Relaxed structures: Im-3m Nb(100) on Pm-3m BaZrO3(100)

8 cells of Nb(100) on 5 of BaZrO3(100), with [011] along [012]; the film is strained by +0.7% and +0.7% in the plane and −0.7% along its normal. The learned potential PET-MAD placed the film on the substrate, for up to three pairs of terminations. DFT then relaxed up to 6 Å on each side of the interface, with the rest of the substrate held and the rest of the film rigid, and the same atoms of each slab alone.

The interface (Ba25Nb56O75Zr25), relaxed in r2SCAN+rVV10:
181
Lattice="4.1947 8.3894 0 -8.3894 4.1947 0 0 0 44.8" pbc="T T F"
O -2.106 2.092 7.09
O -6.301 6.287 7.09
O -2.106 6.287 7.09
O 2.089 6.287 7.09
O -2.106 10.481 7.09
Ba -8.383 4.197 7.24
Ba -4.188 4.197 7.24
Ba 0.007 4.197 7.24
Ba -4.188 8.392 7.24
Ba 0.007 8.392 7.24
Zr -2.097 2.097 9.132
Zr -6.291 6.291 9.132
Zr -2.097 6.291 9.132
Zr 2.098 6.291 9.132
Zr -2.097 10.486 9.132
O -0.001 2.091 9.157
O -6.294 4.192 9.157
O -2.1 4.192 9.157
O 2.095 4.192 9.157
O -4.196 6.285 9.157
O -0.001 6.285 9.157
O -2.1 8.387 9.157
O 2.095 8.387 9.157
O -4.196 10.48 9.157
O -0.001 10.48 9.157
Ba 0 -0.001 11.305
O -2.098 2.096 11.282
Ba -4.195 4.194 11.305
Ba 0 4.194 11.305
O -6.293 6.29 11.282
O -2.098 6.29 11.282
O 2.097 6.29 11.282
Ba -4.194 8.389 11.305
Ba 0 8.389 11.305
O -2.098 10.485 11.282
O -4.195 2.097 13.372
Zr -2.097 2.097 13.372
O 0 2.097 13.372
O -6.292 4.195 13.372
O -2.097 4.195 13.372
O 2.097 4.195 13.372
Zr -6.292 6.292 13.372
O -4.195 6.292 13.372
Zr -2.097 6.292 13.372
O 0 6.292 13.372
Zr 2.097 6.292 13.372
O -2.097 8.389 13.372
O 2.097 8.389 13.372
O -4.195 10.487 13.372
Zr -2.097 10.487 13.372
Ba 0 0 15.469
O -2.097 2.097 15.469
Ba -4.195 4.195 15.469
Ba 0 4.195 15.469
O -6.292 6.292 15.469
O -2.097 6.292 15.469
O 2.097 6.292 15.469
Ba -4.195 8.389 15.469
Ba 0 8.389 15.469
O -2.097 10.487 15.469
O -4.195 2.097 17.566
Zr -2.097 2.097 17.566
O 0 2.097 17.566
O -6.292 4.195 17.566
O -2.097 4.195 17.566
O 2.097 4.195 17.566
Zr -6.292 6.292 17.566
O -4.195 6.292 17.566
Zr -2.097 6.292 17.566
O 0 6.292 17.566
Zr 2.097 6.292 17.566
O -2.097 8.389 17.566
O 2.097 8.389 17.566
O -4.195 10.487 17.566
Zr -2.097 10.487 17.566
Ba 0 0 19.664
O -2.097 2.097 19.664
Ba -4.195 4.195 19.664
Ba 0 4.195 19.664
O -6.292 6.292 19.664
O -2.097 6.292 19.664
O 2.097 6.292 19.664
Ba -4.195 8.389 19.664
Ba 0 8.389 19.664
O -2.097 10.487 19.664
O -0.015 2.082 21.7
O -6.259 4.194 21.743
O -2.113 4.21 21.7
O 0.015 6.308 21.7
O -6.276 8.375 21.7
O -2.13 8.39 21.742
O -4.194 10.52 21.742
O 0 10.454 21.743
Zr -2.091 2.112 21.753
Zr -6.306 6.298 21.753
Zr -2.083 6.287 21.752
Zr 2.092 6.278 21.753
Zr -2.097 10.487 21.774
O -4.195 6.292 21.853
O 2.098 8.39 21.853
Ba -8.364 4.208 23.79
Ba -4.183 4.17 23.791
Ba -4.207 8.415 23.789
Ba -0.024 8.378 23.79
O -2.115 2.334 23.852
O 2.115 6.058 23.851
O -6.528 6.276 23.852
O -1.862 6.31 23.851
O -2.097 10.487 23.911
Ba 0 4.196 23.978
O -4.195 6.293 25.314
O 2.099 8.391 25.314
Zr -2.169 1.976 25.89
Zr -6.17 6.221 25.89
Zr -2.219 6.367 25.889
Zr 2.171 6.413 25.89
O -0.009 1.972 26.018
O -2.226 4.206 26.019
O 0.009 6.426 26.017
O -6.162 8.382 26.017
O -5.836 4.165 26.065
O -2.556 8.422 26.065
O -0.03 10.033 26.065
Zr -2.098 10.488 26.092
O -4.164 10.947 26.065
Nb -0.437 2.04 28.099
Nb -5.157 4.174 28.109
Nb -2.159 4.637 28.096
Nb 0.439 6.365 28.095
Nb -6.224 7.955 28.098
Nb -3.233 8.415 28.109
Nb -0.021 9.358 28.11
Nb -4.17 11.629 28.108
Nb -4.19 6.296 29.605
Nb 2.102 8.396 29.605
Nb -2.092 10.492 29.61
Nb -3.091 2.96 29.742
Nb -7.143 5.299 29.74
Nb -1.236 7.297 29.743
Nb -5.288 9.637 29.74
Nb 0.006 4.201 29.802
Nb -1.005 2.064 31.397
Nb -5.227 4.195 31.363
Nb -2.13 5.213 31.396
Nb 1.018 6.338 31.396
Nb -6.246 7.384 31.397
Nb -3.149 8.403 31.364
Nb 0 9.435 31.364
Nb -4.182 11.552 31.363
Nb -3.138 3.154 32.99
Nb 0.008 4.202 32.99
Nb -7.333 5.251 32.99
Nb -4.187 6.3 32.99
Nb -1.041 7.348 32.99
Nb 2.105 8.397 32.99
Nb -5.236 9.446 32.99
Nb -2.09 10.494 32.99
Nb -1.04 2.106 34.643
Nb -5.234 4.204 34.643
Nb -2.088 5.252 34.643
Nb 1.058 6.301 34.643
Nb -6.283 7.35 34.643
Nb -3.137 8.398 34.643
Nb 0.009 9.447 34.643
Nb -4.186 11.544 34.643
Nb -3.139 3.152 36.297
Nb 0.007 4.201 36.297
Nb -7.334 5.25 36.297
Nb -4.188 6.298 36.297
Nb -1.042 7.347 36.297
Nb 2.104 8.396 36.297
Nb -5.236 9.444 36.297
Nb -2.09 10.493 36.297
Nb -1.044 2.1 37.745
Nb -5.238 4.197 37.745
Nb -2.092 5.246 37.745
Nb 1.054 6.294 37.745
Nb -6.287 7.343 37.745
Nb -3.141 8.392 37.745
Nb 0.005 9.44 37.745
Nb -4.19 11.538 37.745

The strained slab of Im-3m Nb(100) alone (Nb56), relaxed in r2SCAN+rVV10:
56
Lattice="4.1947 8.3894 0 -8.3894 4.1947 0 0 0 23.04" pbc="T T F"
Nb -1.036 2.103 6.769
Nb -5.231 4.201 6.769
Nb -2.085 5.249 6.769
Nb 1.061 6.298 6.769
Nb -6.279 7.347 6.769
Nb -3.133 8.395 6.769
Nb 0.013 9.444 6.769
Nb -4.182 11.541 6.769
Nb -3.134 3.155 8.216
Nb 0.012 4.203 8.216
Nb -7.328 5.252 8.216
Nb -4.182 6.301 8.216
Nb -1.036 7.349 8.216
Nb 2.11 8.398 8.216
Nb -5.231 9.447 8.216
Nb -2.085 10.495 8.216
Nb -1.036 2.106 9.876
Nb -5.23 4.204 9.876
Nb -2.084 5.253 9.876
Nb 1.062 6.301 9.876
Nb -6.279 7.35 9.876
Nb -3.133 8.399 9.876
Nb 0.013 9.447 9.876
Nb -4.182 11.544 9.876
Nb -3.131 3.156 11.517
Nb 0.016 4.205 11.517
Nb -7.325 5.253 11.517
Nb -4.179 6.302 11.517
Nb -1.033 7.351 11.517
Nb 2.113 8.399 11.517
Nb -5.228 9.448 11.517
Nb -2.082 10.497 11.517
Nb -1.032 2.108 13.169
Nb -5.226 4.206 13.169
Nb -2.08 5.255 13.169
Nb 1.066 6.303 13.169
Nb -6.275 7.352 13.169
Nb -3.129 8.4 13.169
Nb 0.017 9.449 13.169
Nb -4.178 11.546 13.169
Nb -3.131 3.154 14.823
Nb 0.015 4.203 14.823
Nb -7.326 5.252 14.823
Nb -4.18 6.3 14.823
Nb -1.034 7.349 14.823
Nb 2.112 8.398 14.823
Nb -5.229 9.447 14.823
Nb -2.083 10.495 14.823
Nb -1.036 2.102 16.271
Nb -5.231 4.199 16.271
Nb -2.085 5.248 16.271
Nb 1.062 6.297 16.271
Nb -6.279 7.345 16.271
Nb -3.133 8.394 16.271
Nb 0.013 9.443 16.271
Nb -4.182 11.54 16.271

The interface (Ba25Nb56O75Zr25), relaxed in r2SCAN+rVV10:
181
Lattice="4.1947 8.3894 0 -8.3894 4.1947 0 0 0 44.8" pbc="T T F"
O 0.002 2.095 7.027
O -6.289 4.192 7.028
O -2.094 4.192 7.028
O -4.192 6.289 7.027
O 0.002 6.289 7.027
O -6.289 8.387 7.028
O -2.094 8.387 7.028
O 2.101 8.387 7.028
O -4.192 10.484 7.027
O 0.002 10.484 7.027
Zr -2.099 2.093 7.054
Zr -6.294 6.288 7.054
Zr -2.099 6.288 7.054
Zr 2.096 6.288 7.054
Zr -2.099 10.483 7.054
O -2.095 2.096 9.037
Ba -4.197 4.192 8.962
Ba -0.002 4.192 8.962
O -6.29 6.29 9.037
O -2.095 6.29 9.037
O 2.1 6.291 9.037
Ba -4.197 8.387 8.962
Ba -0.002 8.387 8.962
Ba 4.193 8.387 8.962
O -2.095 10.485 9.037
O 0.001 2.095 11.148
O -6.289 4.194 11.149
O -2.094 4.194 11.149
O -4.193 6.289 11.148
O 0.001 6.289 11.148
O -6.289 8.388 11.149
O -2.094 8.388 11.149
O 2.1 8.388 11.149
O -4.193 10.484 11.148
O 0.001 10.484 11.148
Zr -2.1 2.096 11.157
Zr -6.294 6.291 11.157
Zr -2.1 6.291 11.157
Zr 2.095 6.291 11.157
Zr -2.1 10.486 11.157
Ba 0 0 13.232
O -2.097 2.097 13.232
Ba -4.195 4.195 13.232
Ba 0 4.195 13.232
O -6.292 6.292 13.232
O -2.097 6.292 13.232
O 2.097 6.292 13.232
Ba -4.195 8.389 13.232
Ba 0 8.389 13.232
O -2.097 10.487 13.232
O -4.195 2.097 15.329
Zr -2.097 2.097 15.329
O 0 2.097 15.329
O -6.292 4.195 15.329
O -2.097 4.195 15.329
O 2.097 4.195 15.329
Zr -6.292 6.292 15.329
O -4.195 6.292 15.329
Zr -2.097 6.292 15.329
O 0 6.292 15.329
Zr 2.097 6.292 15.329
O -2.097 8.389 15.329
O 2.097 8.389 15.329
O -4.195 10.487 15.329
Zr -2.097 10.487 15.329
Ba 0 0 17.427
O -2.097 2.097 17.427
Ba -4.195 4.195 17.427
Ba 0 4.195 17.427
O -6.292 6.292 17.427
O -2.097 6.292 17.427
O 2.097 6.292 17.427
Ba -4.195 8.389 17.427
Ba 0 8.389 17.427
O -2.097 10.487 17.427
O -4.195 2.097 19.524
Zr -2.097 2.097 19.524
O 0 2.097 19.524
O -6.292 4.195 19.524
O -2.097 4.195 19.524
O 2.097 4.195 19.524
Zr -6.292 6.292 19.524
O -4.195 6.292 19.524
Zr -2.097 6.292 19.524
O 0 6.292 19.524
Zr 2.097 6.292 19.524
O -2.097 8.389 19.524
O 2.097 8.389 19.524
O -4.195 10.487 19.524
Zr -2.097 10.487 19.524
Ba -0.001 0.003 21.597
O -2.143 2.064 21.62
Ba -4.216 4.182 21.606
Ba 0.013 4.176 21.6
O -6.302 6.323 21.62
O -2.089 6.307 21.603
O 2.093 6.276 21.632
Ba -4.207 8.405 21.597
Ba 0.011 8.394 21.603
O -2.068 10.48 21.625
O -0.023 2.106 23.631
O -6.28 4.209 23.649
O -2.105 4.17 23.645
O -4.186 10.474 23.628
Zr -2.125 2.093 23.727
O 2.095 4.201 23.734
Zr -6.29 6.295 23.737
O -4.212 6.303 23.699
Zr -2.106 6.273 23.671
O 0.017 6.278 23.745
Zr 2.112 6.287 23.743
O 2.073 8.377 23.678
Zr -2.092 10.495 23.744
O -2.084 8.389 23.758
O -0.01 10.49 23.753
Ba -0.002 0.057 25.541
Ba -0.036 4.109 25.616
Ba -4.152 8.44 25.639
O -2.138 6.12 25.705
Ba 0.062 8.331 25.715
Ba -4.266 4.143 25.792
O -2.073 1.987 25.889
O -6.514 6.289 25.858
O 2.349 6.369 25.916
O -2.182 10.694 25.858
Nb -2.248 5.972 27.677
Nb -2.341 11.284 27.946
Nb -2.029 1.526 28.006
Nb -6.853 6.342 28.004
Nb 2.917 6.507 27.992
Nb 0.136 5.572 28.536
Nb -4.179 7.537 28.559
Nb -1.17 8.47 28.604
Nb 0.077 0.314 29.549
Nb -4.152 2.408 29.651
Nb -0.988 3.379 29.686
Nb -5.08 5.297 29.704
Nb 2.164 4.428 29.841
Nb 1.16 7.718 29.79
Nb -3.161 9.721 29.869
Nb -2.032 6.532 30.221
Nb -1.98 1.376 31.344
Nb 1.12 2.326 31.398
Nb -6.251 3.44 31.373
Nb 3.226 6.644 31.418
Nb -3.11 4.42 31.546
Nb 0.151 5.47 31.534
Nb -4.198 7.643 31.571
Nb -0.905 8.767 31.571
Nb 0.092 0.32 33.084
Nb -4.103 2.417 33.084
Nb -0.957 3.466 33.084
Nb 2.189 4.515 33.084
Nb -5.152 5.563 33.084
Nb -2.006 6.612 33.084
Nb 1.141 7.661 33.084
Nb -3.054 9.758 33.084
Nb -2.004 1.37 34.737
Nb 1.142 2.419 34.737
Nb -6.199 3.467 34.737
Nb -3.053 4.516 34.737
Nb 0.093 5.565 34.737
Nb 3.239 6.613 34.737
Nb -4.102 7.662 34.737
Nb -0.956 8.711 34.737
Nb 0.091 0.319 36.391
Nb -4.104 2.416 36.391
Nb -0.958 3.465 36.391
Nb 2.188 4.513 36.391
Nb -5.152 5.562 36.391
Nb -2.006 6.611 36.391
Nb 1.14 7.659 36.391
Nb -3.055 9.757 36.391
Nb -2.008 1.363 37.839
Nb 1.138 2.412 37.839
Nb -6.203 3.461 37.839
Nb -3.057 4.509 37.839
Nb 0.089 5.558 37.839
Nb 3.235 6.607 37.839
Nb -4.106 7.655 37.839
Nb -0.96 8.704 37.839
